Relaxed structures from a DFT study of PCl3 adsorbed on bare NiAl(110)

They can include metastable forms and reference structures, such as a clean host or a free molecule. Learned potentials proposed many of the starting structures, and made any amorphous part.

A slab (Al32Cl3Ni32P), relaxed in r2SCAN+rVV10 with the first 32 atoms held:
68
Lattice="11.4299 0 0 -5.7149 8.0822 0 0 0 27" pbc="T T F"
Al 1.429 0 5
Al 4.286 0 5
Al 7.144 0 5
Al 10.001 0 5
Ni 0 2.021 5
Ni 2.857 2.021 5
Ni 5.715 2.021 5
Ni 8.572 2.021 5
Al -1.429 4.041 5
Al 1.429 4.041 5
Al 4.286 4.041 5
Al 7.144 4.041 5
Ni -2.857 6.062 5
Ni 0 6.062 5
Ni 2.857 6.062 5
Ni 5.715 6.062 5
Ni 0 0 7.021
Ni 2.857 0 7.021
Ni 5.715 0 7.021
Ni 8.572 0 7.021
Al -1.429 2.021 7.021
Al 1.429 2.021 7.021
Al 4.286 2.021 7.021
Al 7.144 2.021 7.021
Ni -2.857 4.041 7.021
Ni 0 4.041 7.021
Ni 2.857 4.041 7.021
Ni 5.715 4.041 7.021
Al -4.286 6.062 7.021
Al -1.429 6.062 7.021
Al 1.429 6.062 7.021
Al 4.286 6.062 7.021
Al 4.288 0.003 9.031
Al 7.145 0.006 9.029
Ni -0.003 2.016 9.014
Ni 2.851 2.026 9.005
Ni 8.581 2.025 9.009
Al -1.421 4.042 9.035
Al 1.42 4.041 9.035
Ni -2.851 6.057 9.004
Ni 0.004 6.067 9.014
Ni 2.848 6.057 9.009
Al -4.289 8.078 9.029
Al 4.284 8.079 9.031
Ni 5.714 2.038 9.051
Al 4.301 4.042 9.076
Al 7.131 4.041 9.079
Ni 5.713 6.044 9.051
Ni 2.856 0.001 10.937
Ni 5.717 0.006 10.935
Ni 8.57 0 10.938
Ni -2.812 4.045 10.94
Ni 2.821 4.038 10.934
Ni 5.716 8.077 10.935
Ni -0.001 4.042 10.952
Al 1.419 2.015 11.145
Al 4.254 1.993 11.105
Al 7.179 1.993 11.103
Al -4.256 6.09 11.1
Al -1.418 6.073 11.143
Al 4.248 6.092 11.108
Al 10.005 2.01 11.15
Ni 5.717 4.043 11.203
Al 1.426 6.069 11.154
P 5.662 4.041 13.298
Cl 4.709 2.471 14.275
Cl 4.715 5.608 14.283
Cl 7.426 4.036 14.371

A slab (Al32Cl3Ni32P), relaxed in r2SCAN+rVV10 with the first 32 atoms held:
68
Lattice="11.4299 0 0 -5.7149 8.0822 0 0 0 27" pbc="T T F"
Al 1.429 0 5
Al 4.286 0 5
Al 7.144 0 5
Al 10.001 0 5
Ni 0 2.021 5
Ni 2.857 2.021 5
Ni 5.715 2.021 5
Ni 8.572 2.021 5
Al -1.429 4.041 5
Al 1.429 4.041 5
Al 4.286 4.041 5
Al 7.144 4.041 5
Ni -2.857 6.062 5
Ni 0 6.062 5
Ni 2.857 6.062 5
Ni 5.715 6.062 5
Ni 0 0 7.021
Ni 2.857 0 7.021
Ni 5.715 0 7.021
Ni 8.572 0 7.021
Al -1.429 2.021 7.021
Al 1.429 2.021 7.021
Al 4.286 2.021 7.021
Al 7.144 2.021 7.021
Ni -2.857 4.041 7.021
Ni 0 4.041 7.021
Ni 2.857 4.041 7.021
Ni 5.715 4.041 7.021
Al -4.286 6.062 7.021
Al -1.429 6.062 7.021
Al 1.429 6.062 7.021
Al 4.286 6.062 7.021
Al 1.44 0.008 9.037
Al 7.158 0.019 8.989
Al 10.003 0.009 9.014
Ni -0.016 2.022 8.97
Al 1.427 4.047 9.002
Al -1.438 4.061 8.998
Al 4.272 4.056 9.007
Ni 0.007 6.101 9.021
Ni 5.73 6.063 9.028
Al 4.287 0.022 9.063
Ni 2.865 2.025 9.097
Ni 5.745 2.022 9.101
Ni 8.554 2.033 9.057
Al 7.161 4.07 9.059
Ni -2.868 6.095 9.063
Ni 2.859 6.085 9.091
Ni 8.599 0.038 10.902
Ni 11.416 0.005 10.913
Ni -0.02 4.038 10.879
Ni 2.822 4.008 10.919
Ni 0.105 8.022 10.934
Ni -2.719 4.044 11.049
Ni 5.629 4.032 10.967
Ni -2.888 8.059 11.003
Al -1.371 2.023 11.116
Al 1.351 2.028 11.076
Al 4.276 2.049 11.143
Al 1.413 5.989 11.091
Al -1.396 6.055 11.09
Al 4.308 6.107 11.143
Al 7.18 2.136 11.176
Al -4.309 6.095 11.188
P 7.109 4.146 12.63
Cl 7.061 0.512 12.839
Cl 3.505 1.074 13.049
Cl 2.845 5.312 12.957

A slab (Al32Cl3Ni32P), relaxed in rev-vdW-DF2 with the first 32 atoms held:
68
Lattice="11.5225 0 0 -5.7612 8.1476 0 0 0 27.2187" pbc="T T F"
Al 1.441 0 5.04
Al 4.321 0 5.04
Al 7.202 0 5.04
Al 10.082 0 5.04
Ni 0 2.037 5.04
Ni 2.88 2.037 5.04
Ni 5.761 2.037 5.04
Ni 8.641 2.037 5.04
Al -1.441 4.074 5.04
Al 1.441 4.074 5.04
Al 4.321 4.074 5.04
Al 7.202 4.074 5.04
Ni -2.88 6.111 5.04
Ni 0 6.111 5.04
Ni 2.88 6.111 5.04
Ni 5.761 6.111 5.04
Ni 0 0 7.078
Ni 2.88 0 7.078
Ni 5.761 0 7.078
Ni 8.641 0 7.078
Al -1.441 2.037 7.078
Al 1.441 2.037 7.078
Al 4.321 2.037 7.078
Al 7.202 2.037 7.078
Ni -2.88 4.074 7.078
Ni 0 4.074 7.078
Ni 2.88 4.074 7.078
Ni 5.761 4.074 7.078
Al -4.321 6.111 7.078
Al -1.441 6.111 7.078
Al 1.441 6.111 7.078
Al 4.321 6.111 7.078
Al 1.443 0.001 9.107
Al 4.322 0.005 9.104
Ni -0.005 2.043 9.075
Ni 5.768 2.041 9.077
Ni 8.639 2.033 9.083
Ni 2.879 2.056 9.123
Al -1.449 4.074 9.11
Al 7.21 4.074 9.11
Ni -2.876 6.115 9.085
Ni -0.008 6.106 9.077
Ni 2.878 6.092 9.122
Ni 5.766 6.106 9.072
Al 1.439 8.145 9.107
Al 4.318 8.144 9.104
Al 1.455 4.075 9.15
Al 4.309 4.073 9.152
Ni 2.883 0.004 11.027
Ni 5.759 0 11.029
Ni 11.521 0 11.029
Ni -0.033 4.07 11.025
Ni 5.803 4.077 11.03
Ni 8.64 4.074 11.044
Ni 2.882 8.143 11.027
Al 1.408 2.005 11.212
Al 4.358 2.008 11.207
Al 10.072 2.032 11.247
Al -4.311 6.12 11.246
Al 1.401 6.142 11.215
Al 4.352 6.138 11.203
Al 7.205 2.027 11.252
Ni 2.884 4.073 11.276
Al -1.443 6.116 11.256
P 2.801 4.063 13.4
Cl 1.767 2.486 14.353
Cl 1.86 5.67 14.39
Cl 4.562 4 14.524

A slab (Al32Cl3Ni32P), relaxed in vdW-DF2 with the first 32 atoms held:
68
Lattice="11.7522 0 0 -5.8761 8.3101 0 0 0 27.7614" pbc="T T F"
Al 1.469 0 5.141
Al 4.407 0 5.141
Al 7.346 0 5.141
Al 10.283 0 5.141
Ni 0 2.078 5.141
Ni 2.938 2.078 5.141
Ni 5.876 2.078 5.141
Ni 8.814 2.078 5.141
Al -1.469 4.155 5.141
Al 1.469 4.155 5.141
Al 4.407 4.155 5.141
Al 7.346 4.155 5.141
Ni -2.938 6.233 5.141
Ni 0 6.233 5.141
Ni 2.938 6.233 5.141
Ni 5.876 6.233 5.141
Ni 0 0 7.219
Ni 2.938 0 7.219
Ni 5.876 0 7.219
Ni 8.814 0 7.219
Al -1.469 2.078 7.219
Al 1.469 2.078 7.219
Al 4.407 2.078 7.219
Al 7.346 2.078 7.219
Ni -2.938 4.155 7.219
Ni 0 4.155 7.219
Ni 2.938 4.155 7.219
Ni 5.876 4.155 7.219
Al -4.407 6.233 7.219
Al -1.469 6.233 7.219
Al 1.469 6.233 7.219
Al 4.407 6.233 7.219
Ni 0.005 2.089 9.242
Ni 5.872 2.087 9.245
Ni 0.002 6.225 9.243
Ni 5.871 6.223 9.242
Al 4.41 0 9.297
Al 7.341 0.004 9.299
Al 10.284 0.004 9.297
Ni 2.938 2.089 9.272
Ni 8.812 2.078 9.252
Al -1.474 4.156 9.304
Al 7.351 4.156 9.303
Ni -2.934 6.234 9.252
Ni 2.937 6.223 9.272
Al -4.407 8.306 9.298
Al 1.501 4.158 9.372
Al 4.377 4.155 9.373
Ni -0.001 0.002 11.267
Ni 2.94 0.003 11.26
Ni 5.874 0.003 11.266
Ni 8.815 0 11.261
Ni -2.938 4.157 11.281
Ni -0.034 4.153 11.268
Ni 5.922 4.16 11.268
Al 1.439 2.05 11.429
Al 4.441 2.051 11.434
Al 1.43 6.264 11.434
Al 4.435 6.262 11.428
Al 7.348 2.07 11.489
Al 10.273 2.074 11.485
Al -4.396 6.243 11.483
Al -1.47 6.24 11.492
Ni 2.942 4.158 11.631
P 2.915 4.158 13.866
Cl 1.935 2.521 14.872
Cl 4.778 4.151 14.927
Cl 1.955 5.798 14.884

A slab (Al32Cl3Ni32P), relaxed in rev-vdW-DF2 with the first 32 atoms held:
68
Lattice="11.5225 0 0 -5.7612 8.1476 0 0 0 27.2187" pbc="T T F"
Al 1.441 0 5.04
Al 4.321 0 5.04
Al 7.202 0 5.04
Al 10.082 0 5.04
Ni 0 2.037 5.04
Ni 2.88 2.037 5.04
Ni 5.761 2.037 5.04
Ni 8.641 2.037 5.04
Al -1.441 4.074 5.04
Al 1.441 4.074 5.04
Al 4.321 4.074 5.04
Al 7.202 4.074 5.04
Ni -2.88 6.111 5.04
Ni 0 6.111 5.04
Ni 2.88 6.111 5.04
Ni 5.761 6.111 5.04
Ni 0 0 7.078
Ni 2.88 0 7.078
Ni 5.761 0 7.078
Ni 8.641 0 7.078
Al -1.441 2.037 7.078
Al 1.441 2.037 7.078
Al 4.321 2.037 7.078
Al 7.202 2.037 7.078
Ni -2.88 4.074 7.078
Ni 0 4.074 7.078
Ni 2.88 4.074 7.078
Ni 5.761 4.074 7.078
Al -4.321 6.111 7.078
Al -1.441 6.111 7.078
Al 1.441 6.111 7.078
Al 4.321 6.111 7.078
Ni -0.016 2.038 9.04
Al 1.448 0.009 9.103
Al 4.322 0.024 9.136
Al 7.215 0.021 9.065
Al 10.09 0.009 9.08
Ni 8.622 2.054 9.131
Al -1.449 4.095 9.072
Al 1.434 4.082 9.07
Al 4.306 4.09 9.074
Al 7.22 4.105 9.141
Ni -2.893 6.142 9.135
Ni 5.782 6.109 9.099
Ni 0.001 6.154 9.09
Ni 2.887 2.035 9.169
Ni 5.796 2.042 9.181
Ni 2.882 6.135 9.17
Ni 8.687 0.048 10.973
Ni 11.513 0.009 11.004
Ni 2.839 4.044 10.987
Ni -0.012 4.076 10.972
Ni 0.098 8.09 11.023
Ni -2.712 4.077 11.146
Ni 5.646 4.068 11.059
Ni -2.927 8.124 11.075
Al -1.376 2.04 11.224
Al 1.368 2.048 11.184
Al 4.309 2.063 11.239
Al 1.425 6.049 11.189
Al -1.408 6.117 11.196
Al 4.34 6.164 11.245
Al 7.242 2.162 11.27
Al -4.347 6.152 11.285
P 7.168 4.194 12.716
Cl 7.072 0.565 12.961
Cl 2.854 5.406 13.082
Cl 3.475 1.13 13.157

A slab (Al32Cl3Ni32P), relaxed in vdW-DF2 with the first 32 atoms held:
68
Lattice="11.7522 0 0 -5.8761 8.3101 0 0 0 27.7614" pbc="T T F"
Al 1.469 0 5.141
Al 4.407 0 5.141
Al 7.346 0 5.141
Al 10.283 0 5.141
Ni 0 2.078 5.141
Ni 2.938 2.078 5.141
Ni 5.876 2.078 5.141
Ni 8.814 2.078 5.141
Al -1.469 4.155 5.141
Al 1.469 4.155 5.141
Al 4.407 4.155 5.141
Al 7.346 4.155 5.141
Ni -2.938 6.233 5.141
Ni 0 6.233 5.141
Ni 2.938 6.233 5.141
Ni 5.876 6.233 5.141
Ni 0 0 7.219
Ni 2.938 0 7.219
Ni 5.876 0 7.219
Ni 8.814 0 7.219
Al -1.469 2.078 7.219
Al 1.469 2.078 7.219
Al 4.407 2.078 7.219
Al 7.346 2.078 7.219
Ni -2.938 4.155 7.219
Ni 0 4.155 7.219
Ni 2.938 4.155 7.219
Ni 5.876 4.155 7.219
Al -4.407 6.233 7.219
Al -1.469 6.233 7.219
Al 1.469 6.233 7.219
Al 4.407 6.233 7.219
Ni 0.003 2.073 9.202
Al 1.459 4.157 9.234
Al 4.389 4.165 9.245
Ni 0.004 6.259 9.247
Al -4.411 8.307 9.248
Al 4.419 0.002 9.315
Al 7.343 0.024 9.275
Al 10.3 0.012 9.253
Ni 2.963 2.046 9.311
Ni 8.77 2.107 9.324
Al -1.467 4.164 9.262
Ni -2.955 6.223 9.266
Ni 5.902 6.226 9.275
Ni 5.891 2.08 9.42
Al 7.352 4.176 9.352
Ni 2.938 6.265 9.364
Ni 2.87 4.092 11.149
Ni 8.902 0.077 11.16
Ni 0.035 4.161 11.202
Ni -5.857 8.304 11.223
Ni -3.008 8.283 11.205
Ni 5.668 4.131 11.293
Ni 0.021 8.254 11.271
Al -1.362 2.079 11.439
Al 1.412 2.062 11.441
Ni -2.683 4.153 11.391
Al 7.388 2.247 11.549
Al 1.46 6.173 11.464
Al -4.426 6.287 11.518
Al -1.434 6.267 11.451
Al 4.407 6.29 11.512
Al 4.314 2.044 11.677
P 7.316 4.335 12.914
Cl 7.262 0.742 13.298
Cl 2.938 5.865 13.446
Cl 3.92 1.963 13.852
